Relaxed point defects in Cd2Sn3O8 (P4332)

Each is one defect in a periodic cell, named by the atoms that it adds and removes. Nearby atoms may have rearranged, and its site needn't be the most stable one. Unless it was free, the lattice is the bulk crystal's, which may come from another functional.

O in place of one Sn atom (Cd16O65Sn23, charge -1, atomic moments summing to 0.9 μB), loosely relaxed in r2SCAN:
104
Lattice="9.0691 9.0691 0 9.0691 0 -9.0691 0 9.0691 -9.0691" pbc="T T T"
Cd 11.313 11.332 -15.88
Cd 15.8 15.848 -15.865
Sn 7.994 10.171 -14.815
O 14.504 14.47 -14.817
Sn 14.704 12.464 -14.667
Sn 12.469 14.756 -14.708
O 12.576 12.602 -14.568
O 7.788 8.115 -14.529
O 9.983 10.27 -14.538
Cd 4.582 9.052 -13.592
Cd 13.486 9.075 -13.595
O 8.013 10.015 -12.713
O 12.29 14.504 -12.689
O 14.373 12.303 -12.621
Sn 7.944 7.888 -12.529
O 12.189 10.384 -12.456
O 10.351 12.292 -12.489
Sn 10.162 10.243 -12.443
Sn 12.357 12.456 -12.443
O 8.137 5.896 -12.276
O 9.974 8.21 -12.31
O 5.899 8.023 -12.237
Cd 11.384 6.836 -11.368
Cd 15.878 11.385 -11.369
Cd 7.067 11.312 -11.257
Cd 11.282 15.841 -11.315
O 9.489 10.537 -10.534
O 8.205 3.651 -10.389
O 7.796 7.768 -10.366
Sn 14.676 8.066 -10.275
O 12.321 12.567 -10.276
Sn 10.26 3.381 -10.198
Sn 7.954 5.646 -10.224
Sn 5.645 7.929 -10.239
Sn 7.816 14.682 -10.174
O 10.099 5.53 -10.079
O 5.945 5.873 -10.086
O 3.646 7.766 -9.988
O 12.663 7.936 -10.01
O 5.829 9.952 -9.96
O 14.874 10.08 -9.96
O 9.891 14.757 -10.043
O 7.143 12.863 -9.899
O 10.93 12.364 -9.796
Cd 4.852 13.48 -9.219
Cd 9.109 9.067 -9.055
Cd 4.666 4.626 -8.929
O 10.863 12.67 -8.441
O 10.36 3.615 -8.202
O 8.217 5.823 -8.178
O 10.467 7.716 -8.079
O 5.517 8.062 -8.075
O 14.594 8.128 -8.094
O 8.147 14.898 -8.093
O 1.374 7.789 -8.027
Sn 12.474 7.937 -7.951
Sn 5.681 10.231 -7.966
Sn 14.744 10.239 -7.957
Sn 10.149 14.824 -8.045
Sn 10.225 5.66 -7.934
Sn 3.375 7.988 -7.938
O 12.372 5.8 -7.814
O 3.243 5.871 -7.84
O 12.694 9.95 -7.802
O 3.632 9.961 -7.773
O 7.727 0.985 -7.732
O 5.548 3.152 -7.683
O 7.707 10.01 -7.652
O 5.412 12.18 -7.603
Cd 6.852 6.808 -6.802
Cd 11.4 11.247 -6.727
O 1.375 5.256 -6.107
O 5.444 5.408 -5.898
O 10.434 5.532 -5.934
O 3.505 7.658 -5.887
O 12.654 7.684 -5.894
O 5.841 1.263 -5.834
O 5.793 10.308 -5.774
Sn 3.39 5.653 -5.704
Sn 7.923 10.185 -5.66
O 7.744 3.167 -5.556
Sn 5.752 3.416 -5.636
O 3.593 3.526 -5.534
O 9.922 10.404 -5.455
O 7.815 8.137 -5.404
O 7.631 12.225 -5.426
Cd 9.09 13.586 -4.572
Cd 9.075 4.568 -4.525
O 3.203 5.433 -3.709
O 3.161 1.347 -3.622
O 5.473 3.195 -3.622
O 8.099 10.056 -3.531
Sn 3.485 3.386 -3.379
Sn 7.93 7.894 -3.405
Sn 10.241 10.172 -3.411
O 1.32 3.248 -3.269
O 9.986 8.179 -3.283
O 8.02 5.89 -3.174
O 5.88 8.186 -3.199
O 1.039 1.381 -1.367
O 3.232 3.571 -1.394
O 7.764 7.845 -1.307
O 5.825 6.106 -1.006
Cd 9.077 9.071 -0.046

O in place of one Sn atom (Cd16O65Sn23, charge -3, atomic moments summing to 0.9 μB), loosely relaxed in r2SCAN:
104
Lattice="9.0691 9.0691 0 9.0691 0 -9.0691 0 9.0691 -9.0691" pbc="T T T"
Cd 11.346 11.364 -15.891
Cd 15.876 15.855 -15.904
O 14.495 14.528 -14.922
Sn 7.933 10.253 -14.757
Sn 14.756 12.529 -14.84
Sn 12.443 14.75 -14.672
O 9.922 10.373 -14.62
O 12.608 12.656 -14.646
O 7.585 8.236 -14.529
Cd 18.079 13.658 -13.65
Cd 9.219 13.478 -13.462
O 9.939 8.029 -12.903
O 12.321 10.35 -12.895
O 14.534 12.326 -12.883
O 12.292 14.452 -12.674
Sn 7.929 7.92 -12.564
O 8.12 10.054 -12.624
Sn 10.333 10.079 -12.574
Sn 12.528 12.365 -12.394
O 8.002 5.914 -12.275
O 5.864 8.104 -12.254
O 10.485 12.133 -12.349
Cd 6.799 11.381 -11.43
Cd 11.161 7.189 -11.288
Cd 11.309 15.836 -11.332
Cd 15.578 11.512 -11.22
O 10.555 9.429 -10.711
O 13.227 12.187 -10.56
O 8.108 3.706 -10.362
O 7.817 7.843 -10.409
Sn 5.658 7.97 -10.258
Sn 10.149 3.448 -10.17
Sn 7.905 5.716 -10.207
Sn 14.781 7.874 -10.179
Sn 7.995 14.538 -10.19
O 10.036 5.597 -10.062
O 7.826 12.604 -10.117
O 5.918 5.957 -10.004
O 3.645 7.818 -10.015
O 5.805 10 -10.016
O 10.056 14.709 -9.989
O 12.802 7.618 -9.924
O 15.007 9.894 -9.916
Cd 13.595 4.596 -9.13
Cd 18.092 9.103 -9.061
Cd 9.21 9.455 -9.136
O 10.101 11.91 -9.125
Cd 13.527 13.641 -9.107
O 10.324 3.684 -8.179
O 8.16 5.844 -8.147
O 10.436 7.773 -8.061
O 5.516 8.12 -8.105
O 8.185 14.852 -8.106
O 1.376 7.813 -8.034
Sn 3.376 8.022 -7.974
O 14.581 8.112 -8.027
Sn 5.699 10.263 -8.029
Sn 14.72 10.267 -7.963
Sn 10.178 14.816 -7.984
Sn 10.153 5.735 -7.881
Sn 12.44 7.947 -7.928
O 10.291 12.613 -7.943
O 12.298 5.811 -7.757
O 3.24 5.855 -7.814
O 3.638 10.011 -7.848
O 12.686 9.953 -7.784
O 5.484 12.246 -7.782
O 7.694 1.067 -7.686
O 5.487 3.198 -7.69
O 7.731 9.985 -7.691
Cd 6.795 6.84 -6.811
Cd 11.419 11.21 -6.625
O 1.335 5.489 -5.99
O 10.386 5.546 -5.878
O 3.567 7.73 -5.939
O 12.593 7.692 -5.86
O 5.823 10.352 -5.9
O 5.766 1.349 -5.803
O 5.404 5.489 -5.81
Sn 5.676 3.495 -5.66
Sn 7.922 10.207 -5.672
Sn 3.342 5.763 -5.624
O 7.706 12.266 -5.634
O 3.513 3.626 -5.52
O 7.665 3.227 -5.437
O 7.734 8.163 -5.372
O 9.912 10.329 -5.409
Cd 4.687 8.987 -4.561
Cd 4.502 0.031 -4.524
O 3.087 1.44 -3.62
O 5.347 3.312 -3.633
O 3.125 5.547 -3.627
O 8.024 10.083 -3.51
Sn 3.359 3.502 -3.374
Sn 7.964 7.882 -3.376
Sn 10.16 10.227 -3.357
O 1.214 3.306 -3.254
O 8.164 5.876 -3.17
O 9.995 8.224 -3.223
O 5.921 7.996 -3.12
O 3.13 3.577 -1.378
O 0.967 1.439 -1.319
O 7.84 7.739 -1.258
O 5.995 5.878 -0.928

O in place of one Sn atom (Cd16O65Sn23, charge +1, atomic moments summing to 0.8 μB), loosely relaxed in r2SCAN:
104
Lattice="9.0691 9.0691 0 9.0691 0 -9.0691 0 9.0691 -9.0691" pbc="T T T"
Cd 11.329 11.379 -15.883
Cd 15.855 15.889 -15.79
Sn 7.99 10.214 -14.792
O 14.503 14.52 -14.813
Sn 14.738 12.52 -14.696
Sn 12.458 14.783 -14.669
O 9.987 10.311 -14.558
O 12.605 12.636 -14.566
O 7.833 8.183 -14.452
Cd 13.583 9.033 -13.585
Cd 9.114 13.576 -13.589
Cd 18.113 13.629 -13.605
Cd 13.613 18.131 -13.608
O 14.459 12.337 -12.66
O 12.295 14.518 -12.662
O 8.123 10.139 -12.612
Sn 10.252 10.29 -12.518
O 12.26 10.393 -12.529
Sn 7.975 7.997 -12.45
O 10.408 12.295 -12.389
Sn 12.455 12.474 -12.421
O 8.186 6.006 -12.246
O 5.932 8.195 -12.204
O 9.995 8.346 -12.104
Cd 11.363 6.821 -11.368
Cd 6.68 11.282 -11.425
Cd 15.867 11.37 -11.344
Cd 11.283 15.844 -11.286
O 8.172 3.69 -10.393
O 7.786 7.845 -10.322
Sn 14.748 7.906 -10.254
O 12.545 12.451 -10.346
Sn 10.217 3.405 -10.201
Sn 7.944 5.687 -10.215
Sn 5.63 7.977 -10.223
O 9.972 10.56 -10.174
Sn 7.969 14.691 -10.177
O 10.08 5.549 -10.056
O 5.944 5.94 -10.104
O 7.736 12.651 -10.08
O 12.76 7.726 -9.991
O 3.635 7.797 -9.974
O 14.924 9.957 -9.989
O 5.79 10.011 -9.936
O 10.025 14.631 -9.943
O 9.909 11.88 -9.75
Cd 9.068 0.06 -9.124
Cd 4.674 4.645 -8.989
Cd 8.999 8.969 -8.878
O 10.051 12.03 -8.46
O 10.349 3.637 -8.202
O 8.202 5.883 -8.171
O 10.503 7.706 -8.088
O 5.516 8.107 -8.074
O 14.629 8.067 -8.095
O 8.139 14.902 -8.097
O 1.371 7.863 -8.006
Sn 12.499 7.917 -7.952
Sn 14.77 10.212 -7.999
Sn 10.125 14.935 -7.96
Sn 10.197 5.67 -7.901
O 3.189 5.829 -7.865
Sn 3.38 8.024 -7.937
O 12.729 9.925 -7.856
Sn 5.658 10.281 -7.945
O 12.346 5.794 -7.766
O 3.627 10.004 -7.772
O 7.731 0.983 -7.708
O 5.546 3.133 -7.744
O 5.491 12.263 -7.669
O 7.685 10.099 -7.646
Cd 6.814 6.823 -6.79
Cd 11.423 11.146 -6.726
O 1.344 5.294 -6.075
O 5.415 5.403 -5.948
O 10.424 5.541 -5.906
O 3.522 7.662 -5.907
O 12.637 7.703 -5.896
O 5.833 1.276 -5.837
O 5.786 10.358 -5.786
Sn 5.715 3.42 -5.711
Sn 3.377 5.658 -5.728
O 3.55 3.526 -5.592
Sn 7.92 10.218 -5.645
O 7.708 3.184 -5.528
O 7.656 12.255 -5.451
O 7.8 8.16 -5.421
O 9.921 10.377 -5.444
O 5.399 3.307 -3.678
O 3.161 5.45 -3.741
O 3.154 1.378 -3.616
O 8.085 10.04 -3.523
Sn 3.404 3.421 -3.418
Sn 7.964 7.876 -3.432
Sn 10.232 10.175 -3.404
O 1.275 3.261 -3.279
O 10 8.182 -3.256
O 5.914 8.033 -3.185
O 8.159 5.877 -3.147
O 1.024 1.408 -1.371
O 3.19 3.601 -1.422
O 7.815 7.777 -1.288
O 5.961 5.869 -1.001
Cd 4.565 4.541 -0.024

Cd in place of one O atom (Cd17O63Sn24, charge +2), loosely relaxed in r2SCAN:
104
Lattice="9.0691 9.0691 0 9.0691 0 -9.0691 0 9.0691 -9.0691" pbc="T T T"
Cd 15.816 15.865 -15.853
Cd 11.139 11.25 -15.765
Sn 8.174 10.357 -14.903
O 14.489 14.499 -14.834
Cd 10.241 8.074 -14.748
Sn 14.715 12.5 -14.728
Sn 12.443 14.776 -14.714
O 12.544 12.608 -14.608
O 7.959 8.148 -14.544
Cd 13.644 9.089 -13.573
Cd 18.121 13.59 -13.604
O 12.088 10.407 -12.781
O 14.421 12.251 -12.692
O 12.248 14.494 -12.721
O 8.19 10.087 -12.641
Sn 7.876 7.944 -12.512
Sn 12.442 12.468 -12.465
O 10.038 8.167 -12.447
O 8.11 5.964 -12.277
O 5.876 8.17 -12.265
O 10.29 12.276 -12.268
Sn 10.209 10.176 -12.179
Cd 11.321 15.9 -11.386
Cd 11.393 6.752 -11.298
Cd 6.802 11.366 -11.337
Cd 15.859 11.357 -11.327
O 12.225 12.603 -10.454
O 8.169 3.67 -10.402
O 7.796 7.84 -10.394
Sn 5.634 7.975 -10.259
O 8.167 12.733 -10.321
Sn 10.215 3.382 -10.181
Sn 7.914 5.66 -10.231
Sn 14.7 7.953 -10.225
O 10.073 10.448 -10.216
Sn 7.888 14.734 -10.18
O 10.057 5.529 -10.062
O 5.914 5.935 -10.084
Sn 10.198 12.486 -10.099
O 3.631 7.803 -10.014
O 12.697 7.839 -9.983
O 5.799 10.009 -9.962
O 14.846 9.999 -9.978
O 10.066 14.629 -10.022
Cd 13.589 4.538 -9.066
Cd 13.624 13.607 -9.109
Cd 9.003 9.016 -8.923
O 10.372 3.614 -8.177
O 8.187 5.863 -8.198
O 10.457 7.706 -8.082
O 5.507 8.106 -8.091
O 14.593 8.096 -8.084
O 10.374 12.729 -8.108
O 8.189 14.949 -8.134
O 1.365 7.785 -7.965
Sn 3.411 7.986 -7.996
Sn 14.759 10.247 -7.977
Sn 5.625 10.273 -7.962
Sn 10.178 5.66 -7.913
Sn 12.445 7.977 -7.927
Sn 10.174 14.745 -7.913
O 7.731 1.009 -7.793
O 12.321 5.833 -7.786
O 3.25 5.854 -7.793
O 5.514 3.177 -7.719
O 3.568 9.975 -7.733
O 12.73 9.964 -7.726
O 7.662 10.097 -7.674
O 5.498 12.257 -7.702
Cd 6.85 6.825 -6.818
Cd 11.349 11.302 -6.785
O 10.406 5.549 -5.917
O 1.33 5.724 -5.873
O 3.432 7.733 -5.863
O 12.639 7.699 -5.887
O 5.992 1.304 -5.831
O 5.478 5.457 -5.844
O 5.781 10.364 -5.818
Sn 5.744 3.447 -5.685
Sn 3.465 5.681 -5.661
Sn 7.928 10.234 -5.68
O 7.754 3.285 -5.542
O 3.565 3.579 -5.548
O 9.926 10.384 -5.461
O 7.646 12.273 -5.488
O 7.752 8.187 -5.418
Cd 4.549 0.084 -4.627
Cd 9.097 4.617 -4.492
O 5.441 3.246 -3.654
O 3.262 5.464 -3.677
O 3.159 1.382 -3.61
O 8.075 10.072 -3.542
Sn 3.444 3.412 -3.387
Sn 7.927 7.929 -3.427
Sn 10.233 10.195 -3.43
O 1.296 3.276 -3.274
O 9.968 8.204 -3.259
O 5.877 8.073 -3.154
O 8.093 5.937 -3.144
O 1.031 1.393 -1.386
O 3.184 3.591 -1.403
O 7.776 7.804 -1.282
O 5.899 5.908 -0.96
Cd 9.083 9.101 -0.083

Cd in place of one O atom (Cd17O63Sn24, charge +4), loosely relaxed in r2SCAN:
104
Lattice="9.0691 9.0691 0 9.0691 0 -9.0691 0 9.0691 -9.0691" pbc="T T T"
Cd 11.855 11.723 -16.406
Cd 15.806 15.824 -15.914
O 14.501 14.51 -14.843
Cd 10.257 7.875 -14.691
Sn 7.735 10.217 -14.744
Sn 14.729 12.509 -14.712
Sn 12.441 14.783 -14.702
O 12.578 12.646 -14.579
O 8.006 8.156 -14.534
Cd 9.097 13.631 -13.579
O 12.092 10.389 -12.842
O 8.267 10.08 -12.718
O 14.418 12.245 -12.693
O 12.253 14.495 -12.711
Sn 7.912 7.904 -12.468
O 10.062 8.15 -12.45
Sn 12.44 12.465 -12.467
O 8.117 5.938 -12.285
O 5.924 8.216 -12.277
O 10.292 12.232 -12.266
Sn 10.281 10.14 -12.11
Cd 15.857 11.354 -11.359
Cd 11.319 15.899 -11.386
Cd 11.419 6.706 -11.269
Cd 6.815 11.387 -11.319
O 12.23 12.55 -10.455
O 8.13 3.67 -10.409
O 7.811 7.824 -10.388
Sn 5.637 7.968 -10.268
O 8.179 12.737 -10.319
Sn 10.158 3.398 -10.206
Sn 7.891 5.648 -10.221
Sn 14.733 7.96 -10.244
O 10.05 10.426 -10.182
Sn 7.936 14.748 -10.207
O 10.029 5.537 -10.063
O 5.898 5.93 -10.124
Sn 10.204 12.469 -10.094
O 3.638 7.789 -10.016
O 12.727 7.826 -10.001
O 5.865 9.993 -9.964
O 14.916 9.995 -9.973
O 10.094 14.616 -10.018
Cd 9.069 0.03 -9.098
Cd 13.631 13.591 -9.135
Cd 8.991 8.989 -8.89
O 10.22 3.625 -8.192
O 8.16 5.861 -8.193
O 10.461 7.697 -8.084
O 5.543 8.066 -8.105
O 14.594 8.104 -8.088
O 10.377 12.705 -8.11
O 8.209 14.948 -8.149
Sn 3.434 7.921 -7.995
Sn 12.444 7.959 -7.953
Sn 5.694 10.227 -7.964
Sn 14.695 10.251 -8.009
Sn 10.144 5.679 -7.906
O 1.373 7.781 -7.898
Sn 10.185 14.712 -7.914
O 3.26 5.814 -7.785
O 12.308 5.793 -7.793
O 3.661 9.882 -7.776
O 12.68 9.958 -7.82
O 5.527 3.171 -7.708
O 7.708 10.156 -7.674
O 5.262 12.2 -7.686
O 7.717 0.959 -7.645
Cd 6.856 6.82 -6.793
Cd 11.344 11.278 -6.787
O 10.403 5.511 -5.92
O 1.341 5.637 -5.87
O 3.433 7.7 -5.854
O 12.616 7.69 -5.914
O 5.729 1.269 -5.81
O 5.484 5.45 -5.823
O 5.81 10.367 -5.827
Sn 5.692 3.458 -5.673
Sn 7.956 10.24 -5.671
Sn 3.469 5.647 -5.643
O 7.716 3.145 -5.484
O 3.557 3.551 -5.523
O 7.651 12.283 -5.54
O 7.777 8.195 -5.435
O 9.946 10.4 -5.426
Cd 4.604 9.074 -4.531
Cd 13.461 9.057 -4.52
Cd 9.046 13.543 -4.526
O 3.27 5.437 -3.659
O 5.442 3.234 -3.637
O 3.146 1.373 -3.501
O 8.078 10.069 -3.545
Sn 7.949 7.917 -3.447
Sn 10.216 10.191 -3.39
O 1.295 3.272 -3.255
Sn 3.442 3.394 -3.342
O 9.983 8.2 -3.269
O 8.123 5.923 -3.171
O 5.902 8.074 -3.168
O 0.983 1.4 -1.346
O 3.156 3.588 -1.347
O 7.81 7.809 -1.293
O 5.951 5.929 -0.985
Cd 4.577 4.616 -0.072

Cd in place of one O atom (Cd17O63Sn24, charge -2), loosely relaxed in r2SCAN:
104
Lattice="9.0691 9.0691 0 9.0691 0 -9.0691 0 9.0691 -9.0691" pbc="T T T"
Cd 15.847 15.916 -15.875
Cd 11.01 11.174 -15.708
Sn 8.202 10.369 -14.933
O 14.481 14.526 -14.939
Sn 14.76 12.539 -14.754
Sn 12.441 14.764 -14.735
O 7.992 8.118 -14.563
Cd 10.306 8.121 -14.619
O 12.58 12.593 -14.581
Cd 9.033 4.554 -13.573
Cd 13.602 9.157 -13.561
Cd 9.117 13.645 -13.53
O 8.132 10.043 -12.72
O 14.588 12.514 -12.704
O 12.356 14.58 -12.732
Sn 7.876 7.953 -12.51
Sn 10.49 10.103 -12.417
Sn 12.587 12.559 -12.391
O 7.954 5.925 -12.282
O 9.939 7.952 -12.318
O 5.85 8.137 -12.276
O 12.561 10.534 -12.273
O 10.441 12.361 -12.305
Cd 6.866 11.297 -11.395
Cd 11.313 15.879 -11.37
Cd 11.379 6.708 -11.276
Cd 15.815 11.344 -11.348
O 8.136 3.642 -10.37
O 7.748 7.826 -10.37
O 10.116 10.443 -10.403
O 8.178 12.715 -10.374
O 12.253 12.773 -10.401
Sn 5.604 7.98 -10.269
Sn 10.186 3.36 -10.153
Sn 7.869 5.647 -10.24
Sn 14.677 7.952 -10.247
Sn 10.224 12.46 -10.182
Sn 7.871 14.71 -10.198
O 10.013 5.499 -10.053
O 5.874 5.94 -10.063
O 3.594 7.838 -10.002
O 12.679 7.821 -9.98
O 5.765 10.022 -9.981
O 14.825 9.991 -9.987
O 10.034 14.644 -10.023
Cd 13.579 4.534 -9.068
Cd 9.05 9.096 -9.071
Cd 4.568 4.577 -9.014
O 10.372 3.621 -8.155
O 8.144 5.818 -8.192
O 10.337 12.708 -8.158
O 10.409 7.711 -8.099
O 5.487 8.12 -8.091
O 14.552 8.087 -8.094
O 8.155 14.902 -8.144
Sn 3.383 8.007 -7.974
Sn 14.722 10.24 -7.979
Sn 5.624 10.282 -7.973
Sn 10.137 5.659 -7.905
O 1.337 7.776 -7.9
Sn 12.405 7.976 -7.938
Sn 10.148 14.727 -7.9
O 7.658 0.97 -7.825
O 12.285 5.828 -7.805
O 3.227 5.866 -7.769
O 12.689 9.969 -7.751
O 5.512 3.167 -7.7
O 3.558 10.006 -7.706
O 7.671 10.063 -7.713
O 5.544 12.272 -7.728
Cd 6.822 6.834 -6.823
Cd 11.324 11.338 -6.802
O 10.397 5.56 -5.907
O 1.33 5.701 -5.851
O 12.595 7.702 -5.902
O 5.958 1.299 -5.837
O 5.468 5.445 -5.845
O 3.485 7.733 -5.848
O 5.805 10.396 -5.816
Sn 5.738 3.433 -5.663
Sn 7.95 10.234 -5.718
Sn 3.456 5.681 -5.636
O 7.702 12.285 -5.568
O 7.738 3.31 -5.544
O 3.551 3.561 -5.532
O 9.949 10.35 -5.465
O 7.765 8.189 -5.439
Cd 13.611 9.136 -4.631
O 3.155 1.36 -3.581
O 5.438 3.242 -3.631
O 3.294 5.437 -3.645
O 8.065 10.078 -3.559
Sn 3.441 3.39 -3.364
Sn 7.909 7.918 -3.444
Sn 10.223 10.181 -3.423
O 1.277 3.264 -3.26
O 9.952 8.186 -3.27
O 8.056 5.923 -3.168
O 5.867 8.057 -3.179
O 1.019 1.367 -1.373
O 3.157 3.569 -1.379
O 7.761 7.795 -1.289
O 5.876 5.903 -0.984
Cd 9.071 9.073 -0.05

Cd in place of one O atom (Cd17O63Sn24, charge +3, atomic moments summing to 0.6 μB), loosely relaxed in r2SCAN:
104
Lattice="9.0691 9.0691 0 9.0691 0 -9.0691 0 9.0691 -9.0691" pbc="T T T"
Cd 11.793 11.672 -16.342
Cd 15.817 15.844 -15.89
O 14.5 14.501 -14.853
Sn 7.97 10.262 -14.808
Cd 10.227 7.986 -14.731
Sn 14.729 12.505 -14.711
Sn 12.45 14.788 -14.696
O 12.576 12.642 -14.569
O 7.949 8.118 -14.525
Cd 9.106 13.647 -13.585
O 12.105 10.394 -12.777
O 14.425 12.253 -12.687
O 12.259 14.493 -12.707
O 8.187 10.061 -12.643
Sn 7.878 7.903 -12.481
O 10.034 8.146 -12.451
Sn 12.441 12.459 -12.455
O 8.097 5.93 -12.271
O 5.881 8.161 -12.261
O 10.292 12.255 -12.273
Sn 10.228 10.156 -12.185
Cd 11.316 15.892 -11.383
Cd 11.386 6.739 -11.29
Cd 15.852 11.342 -11.345
Cd 6.809 11.367 -11.321
O 8.131 3.661 -10.4
O 7.793 7.813 -10.382
O 12.225 12.57 -10.447
Sn 5.626 7.95 -10.258
O 8.17 12.733 -10.318
Sn 10.162 3.399 -10.209
Sn 7.888 5.643 -10.216
Sn 14.722 7.958 -10.243
O 10.06 10.426 -10.228
Sn 7.928 14.742 -10.207
O 10.03 5.537 -10.065
O 5.893 5.911 -10.099
Sn 10.197 12.462 -10.101
O 3.629 7.777 -10.006
O 12.72 7.807 -9.995
O 5.841 9.981 -9.957
O 14.879 9.994 -9.973
O 10.086 14.611 -10.018
Cd 13.627 13.575 -9.112
Cd 8.999 9.003 -8.929
O 10.228 3.633 -8.196
O 8.166 5.864 -8.188
O 8.198 14.936 -8.15
O 10.464 7.709 -8.089
O 5.539 8.056 -8.093
O 14.595 8.089 -8.094
O 10.366 12.701 -8.111
Sn 3.43 7.906 -7.987
Sn 5.686 10.22 -7.96
Sn 14.734 10.24 -7.986
Sn 10.152 5.687 -7.909
O 1.374 7.764 -7.936
Sn 12.452 7.961 -7.946
Sn 10.177 14.711 -7.909
O 3.255 5.802 -7.777
O 12.31 5.796 -7.789
O 3.655 9.87 -7.761
O 12.711 9.954 -7.78
O 7.722 0.966 -7.72
O 5.523 3.164 -7.699
O 7.704 10.14 -7.68
O 5.252 12.19 -7.68
Cd 6.85 6.803 -6.781
Cd 11.358 11.285 -6.79
O 10.414 5.536 -5.921
O 1.329 5.683 -5.866
O 3.427 7.7 -5.853
O 12.633 7.698 -5.906
O 5.882 1.273 -5.809
O 5.473 5.442 -5.815
O 5.81 10.362 -5.82
Sn 5.718 3.441 -5.664
Sn 7.956 10.238 -5.677
Sn 3.457 5.65 -5.636
O 7.732 3.206 -5.494
O 3.561 3.552 -5.52
O 7.654 12.283 -5.541
O 7.78 8.192 -5.433
O 9.946 10.397 -5.439
Cd 13.547 9.104 -4.567
Cd 4.579 9.08 -4.526
Cd 9.045 13.569 -4.532
O 3.261 5.44 -3.651
O 5.437 3.239 -3.627
O 3.157 1.37 -3.538
O 8.083 10.073 -3.548
Sn 7.944 7.921 -3.443
Sn 10.229 10.19 -3.405
O 1.293 3.274 -3.264
Sn 3.442 3.395 -3.346
O 9.981 8.201 -3.266
O 8.124 5.93 -3.169
O 5.896 8.081 -3.17
O 1.003 1.4 -1.362
O 3.158 3.575 -1.35
O 7.801 7.808 -1.294
O 5.94 5.92 -0.999
Cd 4.57 4.608 -0.064
Cd 9.084 9.096 -0.047

Cd in place of one Sn atom (Cd17O64Sn23, charge -2), loosely relaxed in r2SCAN:
104
Lattice="9.0691 9.0691 0 9.0691 0 -9.0691 0 9.0691 -9.0691" pbc="T T T"
Cd 15.82 15.877 -15.882
Cd 11.331 11.323 -15.848
O 14.503 14.493 -14.891
Sn 7.954 10.196 -14.782
Sn 14.767 12.5 -14.748
Sn 12.456 14.75 -14.706
O 9.949 10.272 -14.578
O 12.63 12.618 -14.613
O 7.706 8.16 -14.515
Cd 9.088 13.572 -13.536
O 8.068 10.026 -12.657
O 12.259 10.378 -12.684
O 14.494 12.302 -12.733
O 12.314 14.512 -12.721
Sn 7.931 7.887 -12.534
O 9.973 8.107 -12.494
Sn 10.255 10.139 -12.504
O 10.403 12.23 -12.472
Sn 12.479 12.437 -12.422
O 8.067 5.883 -12.269
O 5.876 8.065 -12.241
Cd 11.306 6.861 -11.357
Cd 6.832 11.336 -11.355
Cd 15.837 11.356 -11.347
Cd 11.318 15.808 -11.307
O 10.116 10.184 -10.517
O 12.431 12.559 -10.464
O 8.157 3.638 -10.355
O 7.786 7.767 -10.385
O 7.98 12.732 -10.303
Sn 10.204 3.374 -10.176
Sn 7.903 5.635 -10.219
Sn 5.633 7.93 -10.246
Sn 14.71 7.945 -10.232
Sn 7.931 14.689 -10.17
O 10.053 5.522 -10.06
O 5.917 5.898 -10.036
O 3.639 7.793 -9.982
O 12.707 7.78 -9.982
O 5.822 9.969 -9.98
O 14.88 9.992 -9.963
Cd 10.203 12.315 -10.049
O 10.007 14.739 -9.965
Cd 0.008 9.046 -9.055
Cd 9.07 9.067 -9.091
Cd 4.569 13.613 -9.087
Cd 13.573 13.62 -9.07
O 10.359 3.617 -8.182
O 8.176 5.822 -8.167
O 10.433 7.702 -8.063
O 5.534 8.092 -8.096
O 14.562 8.11 -8.089
O 8.149 14.95 -8.111
O 1.388 7.776 -8.004
Sn 5.687 10.239 -7.987
Sn 14.718 10.253 -7.971
Sn 10.169 5.661 -7.903
Sn 3.38 7.98 -7.93
Sn 12.426 7.968 -7.94
O 10.296 12.785 -7.921
Sn 10.154 14.771 -7.874
O 12.317 5.812 -7.794
O 3.271 5.855 -7.76
O 3.643 9.978 -7.794
O 12.68 9.96 -7.76
O 7.694 0.99 -7.711
O 5.512 3.177 -7.702
O 7.725 10.02 -7.693
O 5.526 12.23 -7.726
Cd 6.806 6.809 -6.8
Cd 11.34 11.359 -6.802
O 10.408 5.506 -5.911
O 3.629 7.715 -5.893
O 12.623 7.681 -5.896
O 5.8 1.292 -5.824
O 5.462 5.439 -5.797
O 1.363 5.689 -5.841
O 5.844 10.356 -5.844
Sn 5.704 3.442 -5.663
Sn 7.982 10.206 -5.701
Sn 3.406 5.733 -5.622
O 7.698 3.179 -5.521
O 3.551 3.585 -5.499
O 7.701 12.248 -5.512
O 7.781 8.163 -5.413
O 9.975 10.331 -5.436
Cd 9.101 13.623 -4.592
Cd 4.588 9.077 -4.538
Cd 13.598 9.065 -4.539
O 3.163 1.366 -3.55
O 5.42 3.234 -3.631
O 3.274 5.468 -3.616
O 8.09 10.062 -3.544
Sn 3.436 3.418 -3.367
Sn 7.953 7.906 -3.414
Sn 10.239 10.17 -3.394
O 1.285 3.259 -3.254
O 8.096 5.922 -3.175
O 5.906 8.088 -3.156
O 10 8.18 -3.242
O 3.182 3.552 -1.371
O 0.983 1.379 -1.349
O 7.778 7.811 -1.282
O 5.914 5.929 -0.965
